Relaxed structures from a DFT study of interstitial C near the interface of SiO2 on 4H-SiC(1-100)

They can include metastable forms and reference structures, such as a clean host or a free molecule. Learned potentials proposed many of the starting structures, and made any amorphous part.

A periodic cell (C81H4O69Si112, charge -1, net moment 1 μB), relaxed in r2SCAN:
266
Lattice="12.3112 0 0 0 10.0772 0 -0.1149 0.7693 25.09" pbc="T T T"
C 4.613 7.199 0.149
Si 7.63 5.172 0.192
Si 4.536 5.285 0.175
C 7.769 7.077 0.2
C 1.495 7.189 0.227
H 3.04 10.04 0.172
Si 1.485 5.298 0.31
Si 10.754 5.148 0.352
C 10.75 7.041 0.372
Si 6.1 2.699 1.141
Si 3.033 2.79 1.128
C 9.157 4.547 1.129
C 6.08 4.584 1.053
Si 3.061 7.771 1.126
Si 6.168 7.781 1.052
Si 9.188 2.703 1.228
Si 12.299 2.656 1.16
C -0.006 4.542 1.17
C 3.04 4.684 1.181
Si 9.219 7.766 1.196
Si 12.287 7.767 1.183
C 3.047 9.639 1.195
C 12.238 9.645 1.192
C 6.171 9.664 1.159
C 9.196 9.661 1.178
Si 1.503 0.202 2.043
Si 4.596 0.212 2.026
C 1.532 2.095 2.031
C 4.556 2.11 2.007
Si 7.667 0.198 2.093
Si 10.726 0.194 2.098
C 7.636 2.094 2.069
C 10.746 2.088 2.072
C 6.149 7.126 2.849
Si 6.11 5.226 2.878
Si 9.18 5.221 2.917
Si 12.281 5.209 2.945
Si 3.046 5.26 2.947
C 3.053 7.148 2.913
C 9.206 7.118 2.944
C 12.286 7.111 2.939
Si 1.514 2.716 3.82
Si 4.572 2.72 3.806
Si 7.649 2.715 3.835
Si 10.739 2.712 3.839
C 1.508 4.605 3.83
C 4.585 4.611 3.803
C 7.643 4.604 3.798
C 10.726 4.6 3.81
Si 7.661 7.746 3.814
Si 10.745 7.742 3.837
Si 1.512 7.758 3.824
Si 4.602 7.763 3.785
C 1.499 9.646 3.82
C 7.666 9.634 3.846
C 4.595 9.651 3.804
C 10.733 9.631 3.853
Si 3.047 0.195 4.704
Si 6.122 0.198 4.717
Si 9.198 0.192 4.741
Si 12.277 0.194 4.725
C 3.045 2.091 4.704
C 6.11 2.092 4.698
C 9.195 2.09 4.721
C 12.28 2.091 4.707
Si 1.493 5.236 5.604
Si 4.583 5.238 5.586
Si 7.651 5.236 5.588
Si 10.727 5.234 5.595
C 1.502 7.132 5.6
C 4.59 7.136 5.57
C 7.658 7.129 5.586
C 10.735 7.127 5.605
Si 3.042 2.716 6.486
Si 6.118 2.717 6.478
Si 9.193 2.716 6.505
Si 12.269 2.717 6.486
C 3.032 4.606 6.469
C 6.116 4.605 6.465
C 9.196 4.605 6.474
C 12.259 4.606 6.486
Si 3.048 7.757 6.482
Si 6.124 7.757 6.481
Si 9.194 7.755 6.495
Si 12.269 7.753 6.501
C 3.042 9.645 6.479
C 6.124 9.644 6.485
C 9.2 9.644 6.507
C 12.272 9.641 6.495
C 1.489 2.091 7.358
C 4.587 2.093 7.353
C 7.65 2.097 7.375
C 10.742 2.096 7.392
Si 1.498 10.274 7.378
Si 4.585 10.279 7.369
Si 7.658 10.281 7.392
Si 10.739 10.276 7.4
Si 3.022 5.234 8.248
Si 6.113 5.239 8.246
C 6.128 7.133 8.248
Si 9.19 5.235 8.261
Si 12.244 5.235 8.275
C 3.04 7.132 8.26
C 9.191 7.131 8.264
C 12.255 7.128 8.279
Si 1.477 2.71 9.134
Si 4.609 2.712 9.137
C 1.466 4.601 9.142
C 4.558 4.606 9.094
C 7.659 4.613 9.108
Si 4.6 7.761 9.144
C 4.587 9.64 9.128
Si 7.63 2.72 9.174
Si 10.736 2.72 9.186
C 10.713 4.611 9.192
Si 1.492 7.754 9.152
Si 7.658 7.766 9.165
Si 10.71 7.755 9.181
C 1.488 9.641 9.153
C 7.664 9.646 9.158
C 10.743 9.644 9.175
C 3.036 2.062 9.925
C 9.189 2.082 10.016
Si 3.048 10.244 10.014
Si 6.118 10.299 10.034
C -0.029 2.107 10.106
C 6.113 2.091 10.072
Si -0.037 10.28 10.085
Si 9.203 10.278 10.059
Si 1.437 5.241 10.923
Si 4.533 5.245 10.858
Si 7.617 5.28 10.871
C 1.481 7.132 10.928
C 4.61 7.142 10.911
C 7.669 7.17 10.946
Si 10.684 5.247 11.001
C 10.687 7.145 10.978
Si 3.003 2.704 11.63
C 6.066 4.664 11.601
C 2.981 4.599 11.74
Si 9.185 2.676 11.785
C 9.109 4.557 11.814
Si 3.073 7.715 11.764
Si 12.245 7.766 11.803
C 3.046 9.578 11.788
C 6.116 9.671 11.793
Si -0.045 2.758 11.933
C 12.218 4.653 11.931
Si 6.143 7.787 11.854
Si 9.162 7.82 11.875
C -0.037 9.628 11.876
C 9.218 9.684 11.851
Si 6.028 2.805 11.995
C 4.423 2.075 12.631
C 1.566 2.053 12.667
C 7.669 2.094 12.743
C 10.714 2.087 12.707
Si 1.549 10.225 12.685
Si 4.558 10.283 12.664
Si 7.643 10.314 12.694
Si 10.752 10.299 12.79
C 6.209 4.369 13.028
O 3.245 6.945 13.22
O 9.024 4.858 13.263
O 12.163 7.115 13.309
Si 2.943 5.354 13.45
O 6.366 7.461 13.492
O 8.961 7.53 13.505
Si 0.015 5.517 13.62
H 10.624 2.481 13.728
O 2.049 2.527 13.979
Si 7.649 4.246 14.002
O 7.892 2.601 14.122
H 4.584 9.799 14.062
Si 3.699 2.796 14.155
O 1.504 5.29 14.178
O 1.733 9.675 14.204
O 7.61 9.68 14.206
Si 7.652 8.054 14.349
O 3.871 4.421 14.404
O 10.868 9.835 14.366
O 11.366 5.105 14.855
O 4.179 2.096 15.509
O 7.362 4.907 15.451
Si 1.811 8.95 15.64
O 2.851 7.691 15.737
Si 11.243 9.399 15.88
O 7.695 7.779 15.958
O 0.283 8.488 15.961
Si 11.28 4.66 16.4
O 5.184 6.343 16.368
O 11.016 3.062 16.477
Si 6.258 5.125 16.617
O 10.004 8.669 16.582
O 2.344 10.057 16.713
O 11.573 0.584 16.822
Si 4.086 7.459 16.783
Si 4.212 2.831 16.945
O 5.527 3.741 17.026
O 2.975 3.863 17.147
O 9.991 5.368 17.073
O 4.694 8.974 17.061
O 0.393 4.915 17.194
Si 8.57 8.345 17.241
Si 11.723 2.011 17.482
O 0.96 2.413 17.712
Si 3.648 10.1 17.681
Si 1.528 3.926 17.847
O 4.204 1.53 17.931
O 7.215 5.402 17.875
O 7.823 9.633 17.96
Si 8.796 5.557 18.162
O 3.379 7.016 18.186
O 8.827 7.191 18.39
O 11.074 2.122 18.957
O 3.228 9.521 19.142
O 9.05 4.365 19.264
O 1.802 4.328 19.389
Si 3.386 7.947 19.516
Si 8.056 10.198 19.495
O 9.633 9.803 19.622
O 7.927 1.783 19.792
O 4.851 7.741 20.16
O 11.724 8.13 20.316
Si 8.617 3.223 20.367
O 2.114 7.538 20.409
O 7.048 9.303 20.467
Si 11.319 2.122 20.558
Si 10.713 9.349 20.731
Si 1.214 4.325 20.888
Si 0.644 7.323 21.044
O 0.223 3.058 21.052
O 0.394 5.72 21.086
Si 6.143 8.056 21.069
O 11.598 10.676 21.052
O 9.938 2.711 21.162
O 6.971 6.665 21.249
O 7.815 4.151 21.474
O 2.457 4.14 21.947
O 9.709 8.947 21.926
Si 7.825 5.631 22.176
O 9.267 6.406 22.365
O 0.655 7.915 22.537
O 5.517 8.345 22.529
Si 9.4 7.882 23.066
O 2.951 8.972 23.105
Si 2.753 4.51 23.493
Si 1.418 8.798 23.634
Si 4.489 8.931 23.607
O 7.317 5.468 23.719
O 0.775 10.31 23.684
O 4.974 10.5 23.732
O 4.103 5.423 23.753
O 7.65 0.905 23.858
O 10.497 0.871 23.888
O 1.466 5.425 23.9
O 8.022 8.242 23.896
H 10.697 5.497 24.034
O 10.678 8.126 24.042
Si 11.987 1.041 24.565
Si 6.175 1.124 24.556
Si 9.074 1.211 24.602
O 2.865 3.264 24.569
O 5.961 2.734 24.747
O -0.091 2.661 24.766
O 9.083 2.833 24.814

A periodic cell (C81H4O69Si112, charge -2), relaxed in r2SCAN:
266
Lattice="12.3112 0 0 0 10.0772 0 -0.1149 0.7693 25.09" pbc="T T T"
Si 7.624 5.173 0.199
Si 4.526 5.284 0.182
C 7.767 7.078 0.205
C 1.484 7.181 0.232
C 4.605 7.198 0.158
H 3.028 10.035 0.181
Si 1.474 5.289 0.312
Si 10.743 5.143 0.367
C 10.745 7.036 0.387
Si 6.09 2.698 1.15
Si 3.022 2.786 1.126
C 9.146 4.544 1.142
C 6.071 4.584 1.058
Si 3.05 7.766 1.135
Si 6.161 7.779 1.061
Si 12.289 2.649 1.168
Si 9.177 2.699 1.24
C 12.296 4.536 1.178
C 3.029 4.68 1.186
Si 9.211 7.763 1.209
Si 12.28 7.76 1.199
C 3.036 9.634 1.203
C 12.228 9.638 1.202
C 6.161 9.662 1.168
C 9.185 9.658 1.191
Si 4.584 0.208 2.037
C 1.524 2.09 2.034
C 4.544 2.108 2.01
Si 1.493 0.197 2.055
Si 7.655 0.195 2.106
Si 10.716 0.189 2.111
C 7.623 2.091 2.077
C 10.736 2.084 2.08
Si 6.098 5.223 2.889
Si 9.166 5.216 2.934
C 3.041 7.143 2.92
C 6.137 7.123 2.856
Si 12.271 5.203 2.96
Si 3.033 5.254 2.957
C 9.194 7.114 2.955
C 12.276 7.105 2.952
Si 1.504 2.711 3.83
Si 4.558 2.715 3.816
Si 7.634 2.711 3.846
Si 10.729 2.707 3.85
C 1.496 4.6 3.842
C 4.571 4.607 3.813
C 7.627 4.599 3.81
C 10.713 4.595 3.824
Si 7.647 7.741 3.828
Si 1.501 7.752 3.839
Si 4.588 7.758 3.798
C 1.488 9.641 3.829
C 4.582 9.647 3.812
Si 10.733 7.736 3.853
C 7.651 9.629 3.855
C 10.722 9.626 3.862
Si 3.034 0.191 4.72
Si 6.107 0.193 4.732
Si 12.267 0.19 4.739
C 3.033 2.087 4.712
C 6.094 2.087 4.706
C 9.182 2.084 4.72
C 12.271 2.087 4.715
Si 9.185 0.186 4.752
Si 1.48 5.231 5.625
Si 4.564 5.233 5.604
Si 7.63 5.23 5.607
Si 10.711 5.228 5.616
C 1.489 7.127 5.612
C 4.574 7.13 5.579
C 7.638 7.123 5.596
C 10.719 7.121 5.616
Si 3.026 2.712 6.503
Si 6.097 2.71 6.495
Si 9.179 2.709 6.506
Si 12.26 2.711 6.503
C 3.018 4.603 6.49
C 6.095 4.599 6.483
C 9.173 4.598 6.489
C 12.244 4.601 6.502
Si 9.175 7.747 6.508
Si 12.255 7.748 6.517
Si 3.033 7.752 6.503
Si 6.105 7.751 6.5
C 3.028 9.641 6.489
C 6.106 9.639 6.495
C 9.184 9.635 6.512
C 12.261 9.637 6.504
C 1.48 2.091 7.375
C 4.566 2.09 7.368
C 7.64 2.086 7.367
C 10.723 2.09 7.383
Si 1.487 10.274 7.398
Si 4.567 10.275 7.39
Si 7.642 10.269 7.404
Si 10.724 10.27 7.407
Si 3.005 5.228 8.284
Si 6.083 5.23 8.274
Si 9.161 5.227 8.287
Si 12.227 5.23 8.301
C 3.023 7.127 8.277
C 6.103 7.125 8.262
C 9.166 7.12 8.271
C 12.238 7.125 8.287
C 4.54 4.604 9.14
C 7.622 4.602 9.139
C 4.564 9.634 9.142
Si 1.472 2.707 9.172
Si 4.572 2.707 9.168
Si 7.622 2.706 9.162
Si 10.721 2.71 9.181
C 1.449 4.6 9.167
C 10.686 4.602 9.204
Si 7.634 7.746 9.185
Si 10.688 7.746 9.185
Si 1.474 7.756 9.172
Si 4.577 7.755 9.172
C 1.48 9.643 9.164
C 7.648 9.626 9.165
C 10.725 9.634 9.172
C 3.019 2.085 9.992
C 6.112 2.055 10.018
C 9.175 2.073 10.01
Si 3.034 10.271 10.047
Si 6.099 10.274 10.041
C 12.25 2.098 10.076
Si 9.189 10.266 10.062
Si 12.257 10.278 10.086
Si 4.519 5.248 10.931
Si 7.572 5.237 10.926
C 1.458 7.142 10.94
C 4.591 7.146 10.942
Si 1.425 5.243 10.957
Si 10.661 5.239 11.022
C 7.633 7.142 10.967
C 10.658 7.134 10.965
C 6.039 4.579 11.688
Si 2.958 2.721 11.778
Si 9.189 2.663 11.786
C 9.077 4.544 11.84
C 2.958 4.627 11.806
Si 3.047 7.754 11.785
Si 12.211 7.769 11.802
C 3.043 9.618 11.808
C 6.096 9.673 11.812
C 9.209 9.663 11.845
Si -0.055 2.739 11.905
Si 6.098 2.751 11.855
C 12.194 4.648 11.935
Si 6.118 7.794 11.884
Si 9.144 7.801 11.877
C -0.054 9.624 11.863
C 4.485 2.134 12.609
C 1.486 2.083 12.734
C 7.682 2.062 12.708
C 10.702 2.079 12.691
Si 1.527 10.267 12.695
Si 7.642 10.293 12.686
Si 4.546 10.352 12.709
Si 10.75 10.297 12.777
C 6.083 4.286 13.205
O 3.176 7.003 13.232
O 8.896 4.861 13.281
O 12.046 7.113 13.294
Si 2.846 5.411 13.509
O 6.363 7.472 13.521
O 8.959 7.524 13.511
Si -0.048 5.518 13.621
H 10.639 2.476 13.712
O 1.736 2.671 13.969
Si 4.719 3.381 13.978
O 7.917 2.531 14.101
Si 7.593 4.168 14.065
H 4.57 9.85 14.102
O 1.419 5.442 14.239
O 1.698 9.6 14.171
O 7.622 9.681 14.21
Si 7.66 8.057 14.363
O 10.879 9.835 14.353
O 3.784 4.626 14.529
O 11.29 5.087 14.841
O 4.855 2.515 15.357
O 7.377 4.726 15.585
Si 1.811 8.903 15.605
O 2.854 7.649 15.742
Si 11.27 9.406 15.86
O 7.731 7.782 15.979
O 0.283 8.46 15.966
Si 11.306 4.653 16.388
O 5.261 6.369 16.371
O 11.01 3.064 16.498
O 10.017 8.715 16.574
O 2.359 10.036 16.643
Si 6.311 5.158 16.735
Si 4.125 7.454 16.746
O 11.614 0.586 16.804
Si 4.352 2.932 16.828
O 2.983 3.786 16.991
O 4.735 8.975 16.958
O 0.44 4.89 17.146
O 10.066 5.406 17.113
Si 8.607 8.373 17.254
O 5.505 3.914 17.385
Si 11.743 2.008 17.472
Si 3.697 10.115 17.548
O 4.269 1.536 17.665
O 0.973 2.397 17.739
Si 1.589 3.893 17.765
O 7.301 5.552 17.927
O 7.845 9.65 17.985
Si 8.884 5.623 18.197
O 3.447 7.055 18.183
O 8.943 7.258 18.427
O 11.072 2.1 18.945
O 3.332 9.598 19.053
O 1.907 4.321 19.31
O 9.1 4.407 19.286
Si 3.445 8.033 19.474
Si 8.085 10.229 19.511
O 9.66 9.842 19.648
O 7.961 1.816 19.804
O 4.886 7.815 20.164
O 11.763 8.177 20.304
Si 8.658 3.256 20.371
O 2.158 7.677 20.377
Si 11.352 2.15 20.535
O 7.088 9.342 20.505
Si 10.748 9.385 20.74
Si 1.288 4.349 20.797
O 0.267 3.105 20.973
O 0.494 5.763 20.979
Si 0.701 7.373 21
Si 6.171 8.094 21.086
O 11.63 10.715 21.071
O 9.983 2.748 21.164
O 6.988 6.695 21.263
O 7.84 4.172 21.479
O 2.481 4.164 21.922
O 9.756 8.955 21.938
Si 7.839 5.65 22.18
O 9.284 6.418 22.372
O 0.681 7.899 22.521
O 5.53 8.358 22.549
Si 9.425 7.892 23.074
O 2.948 8.976 23.12
Si 2.747 4.515 23.48
Si 1.412 8.788 23.637
Si 4.486 8.933 23.619
O 7.325 5.478 23.722
O 0.76 10.296 23.689
O 4.962 10.506 23.744
O 4.093 5.431 23.756
O 7.639 0.903 23.869
O 10.485 0.864 23.902
O 1.454 5.419 23.898
O 8.044 8.248 23.905
H 10.681 5.494 24.049
O 10.698 8.122 24.058
Si 11.976 1.03 24.575
Si 6.165 1.125 24.569
Si 9.063 1.207 24.616
O 2.858 3.269 24.561
O -0.1 2.651 24.773
O 5.954 2.735 24.754
O 9.073 2.83 24.824

A periodic cell (C81H4O69Si112, charge +1, net moment 1 μB), relaxed in r2SCAN:
266
Lattice="12.3112 0 0 0 10.0772 0 -0.1149 0.7693 25.09" pbc="T T T"
Si 7.629 5.18 0.193
Si 4.537 5.29 0.172
C 7.768 7.083 0.197
C 1.493 7.189 0.227
C 4.609 7.203 0.152
H 3.037 10.041 0.168
Si 10.753 5.151 0.345
Si 1.485 5.298 0.3
C 10.749 7.044 0.37
Si 6.167 7.786 1.046
Si 6.101 2.702 1.133
Si 3.033 2.791 1.118
C 6.08 4.588 1.052
C 9.157 4.551 1.125
Si 3.057 7.772 1.123
Si 9.188 2.706 1.222
Si 12.298 2.658 1.151
C -0.006 4.543 1.162
C 3.039 4.685 1.175
Si 9.219 7.771 1.191
Si 12.286 7.769 1.178
C 3.045 9.64 1.192
C 12.236 9.647 1.189
C 6.171 9.667 1.153
C 9.195 9.665 1.174
Si 1.501 0.205 2.035
Si 4.595 0.214 2.015
C 1.531 2.096 2.024
C 4.556 2.112 2
Si 7.667 0.201 2.085
Si 10.725 0.197 2.091
C 7.636 2.097 2.065
C 10.745 2.091 2.068
C 6.149 7.128 2.845
Si 6.111 5.228 2.87
Si 9.181 5.223 2.909
Si 12.281 5.21 2.934
Si 3.045 5.26 2.938
C 3.052 7.149 2.911
C 9.206 7.119 2.94
C 12.284 7.111 2.934
Si 1.512 2.716 3.808
Si 4.572 2.72 3.792
Si 7.651 2.716 3.825
Si 10.739 2.713 3.83
C 1.506 4.605 3.825
C 4.585 4.611 3.798
C 7.644 4.604 3.796
C 10.726 4.601 3.808
Si 7.663 7.747 3.802
Si 10.745 7.743 3.827
Si 1.508 7.758 3.811
Si 4.602 7.763 3.772
C 1.498 9.646 3.817
C 7.667 9.634 3.843
C 4.595 9.651 3.799
C 10.732 9.632 3.851
Si 3.048 0.196 4.69
Si 6.122 0.197 4.704
Si 9.198 0.193 4.732
Si 12.277 0.196 4.716
C 3.043 2.09 4.694
C 6.111 2.091 4.692
C 9.197 2.09 4.719
C 12.279 2.092 4.707
Si 1.492 5.236 5.591
Si 4.583 5.237 5.572
Si 7.655 5.236 5.575
Si 10.728 5.235 5.585
C 1.497 7.132 5.591
C 4.592 7.134 5.563
C 7.662 7.128 5.581
C 10.736 7.126 5.601
Si 3.037 2.714 6.463
Si 6.118 2.715 6.459
Si 9.199 2.715 6.493
Si 12.269 2.718 6.478
C 3.034 4.603 6.462
C 6.119 4.602 6.46
C 9.196 4.604 6.477
C 12.258 4.607 6.486
Si 3.042 7.755 6.455
Si 6.128 7.753 6.461
Si 9.198 7.754 6.481
Si 12.268 7.754 6.489
C 3.044 9.643 6.475
C 6.126 9.64 6.482
C 9.2 9.642 6.51
C 12.272 9.642 6.495
C 4.584 2.086 7.332
C 1.491 2.091 7.356
C 7.652 2.09 7.368
C 10.742 2.098 7.4
Si 1.502 10.275 7.364
Si 4.588 10.275 7.354
Si 7.657 10.274 7.38
Si 10.741 10.276 7.392
Si 3.021 5.232 8.229
Si 6.117 5.233 8.226
C 3.03 7.129 8.231
C 6.133 7.127 8.239
Si 9.198 5.234 8.254
Si 12.245 5.237 8.265
C 9.197 7.13 8.261
C 12.252 7.13 8.28
Si 1.479 2.713 9.122
Si 4.583 2.702 9.087
Si 7.65 2.71 9.14
C 1.469 4.603 9.136
C 4.566 4.59 9.09
C 7.66 4.599 9.115
Si 1.492 7.755 9.133
Si 4.583 7.756 9.085
Si 7.667 7.757 9.143
C 1.497 9.642 9.147
C 4.594 9.638 9.135
Si 10.742 2.722 9.187
C 10.716 4.614 9.204
Si 10.712 7.758 9.178
C 7.662 9.642 9.171
C 10.743 9.647 9.18
C 3.038 2.062 9.927
C 6.101 2.083 10.026
C 9.185 2.083 10.035
Si 3.05 10.246 10.008
C -0.019 2.111 10.112
Si -0.024 10.283 10.066
Si 6.12 10.254 10.059
Si 9.203 10.279 10.051
Si 4.524 5.248 10.831
C 4.577 7.133 10.827
Si 1.445 5.249 10.904
Si 7.64 5.25 10.868
C 1.482 7.141 10.918
C 7.68 7.143 10.935
Si 10.699 5.256 11.005
C 10.682 7.156 11
Si 3.023 2.714 11.626
C 2.99 4.606 11.724
C 6.057 4.662 11.712
Si 3.072 7.722 11.741
Si 9.19 2.695 11.798
Si 6.044 2.752 11.778
C 9.124 4.562 11.834
Si 6.097 7.684 11.753
Si -0.054 7.767 11.807
C 3.064 9.591 11.797
Si -0.017 2.774 11.928
C 12.237 4.663 11.931
Si 9.158 7.828 11.889
C -0.02 9.636 11.861
C 6.132 9.591 11.898
C 9.211 9.698 11.864
C 4.503 2.11 12.623
C 1.605 2.061 12.683
C 10.726 2.109 12.699
C 7.59 2.152 12.687
Si 1.559 10.231 12.688
Si 4.562 10.284 12.703
Si 7.661 10.321 12.743
Si 10.783 10.334 12.722
C 6.376 5.368 12.985
O 6.12 6.733 13.152
O 3.244 6.964 13.2
O 9.061 4.824 13.306
O 12.197 7.115 13.322
Si 2.975 5.368 13.427
Si 0.057 5.512 13.624
O 9.036 7.562 13.589
H 10.658 2.471 13.733
O 2.126 2.522 13.992
O 7.423 2.848 13.98
Si 7.588 4.492 14.011
H 4.544 9.848 14.118
Si 3.769 2.82 14.152
O 1.55 5.268 14.18
O 1.686 9.666 14.209
O 3.993 4.452 14.314
O 7.826 9.784 14.314
O 10.894 9.909 14.319
O 11.396 5.085 14.848
Si 8.495 8.419 14.834
O 4.296 2.167 15.509
O 7.329 4.932 15.528
Si 1.787 8.965 15.654
O 2.801 7.695 15.758
Si 11.232 9.476 15.824
O 0.223 8.544 15.99
O 7.628 7.815 16.081
O 9.731 8.718 16.134
Si 11.268 4.625 16.387
O 5.154 6.377 16.396
O 10.958 3.029 16.47
Si 6.237 5.193 16.707
O 2.311 10.085 16.709
Si 4.047 7.486 16.808
O 11.325 0.538 16.934
Si 4.226 2.865 16.968
O 9.975 5.369 17.03
O 2.928 3.83 17.088
O 4.655 9.005 17.052
O 5.509 3.818 17.153
O 0.362 4.863 17.2
Si 8.486 8.348 17.387
Si 11.646 2.002 17.52
O 0.907 2.349 17.649
Si 3.616 10.127 17.691
Si 1.499 3.86 17.832
O 4.186 1.551 17.926
O 7.242 5.552 17.914
O 7.835 9.671 18.034
Si 8.838 5.559 18.179
O 3.357 7.047 18.212
O 8.998 7.219 18.415
O 11.062 2.174 19.003
O 3.196 9.553 19.145
O 9.066 4.362 19.256
O 1.792 4.238 19.369
Si 3.388 7.986 19.542
O 9.658 9.817 19.632
Si 8.081 10.239 19.596
O 7.945 1.81 19.838
O 4.878 7.809 20.133
O 11.746 8.149 20.312
Si 8.633 3.251 20.407
O 2.139 7.567 20.45
O 7.071 9.329 20.52
Si 11.327 2.148 20.611
Si 10.74 9.36 20.756
Si 1.235 4.321 20.886
O 0.422 5.725 21.034
O 0.233 3.071 21.099
Si 0.658 7.33 21.053
Si 6.143 8.075 21.096
O 11.609 10.696 21.068
O 9.946 2.744 21.207
O 6.975 6.686 21.236
O 7.812 4.186 21.468
O 2.485 4.159 21.931
O 9.715 8.959 21.926
Si 7.822 5.66 22.184
O 9.268 6.425 22.355
O 0.64 7.904 22.548
O 5.502 8.332 22.544
Si 9.403 7.894 23.071
O 2.942 8.971 23.104
Si 2.766 4.516 23.487
Si 1.411 8.798 23.637
Si 4.475 8.936 23.617
O 4.112 5.43 23.75
O 7.313 5.485 23.718
O 0.768 10.308 23.678
O 4.971 10.501 23.727
O 7.649 0.907 23.849
O 10.494 0.875 23.881
O 1.472 5.426 23.889
O 8.02 8.247 23.892
H 10.693 5.502 24.025
O 10.679 8.137 24.042
Si 6.173 1.128 24.549
Si 11.984 1.043 24.56
Si 9.071 1.216 24.596
O 2.87 3.267 24.56
O 5.963 2.738 24.741
O -0.093 2.662 24.76
O 9.081 2.838 24.808
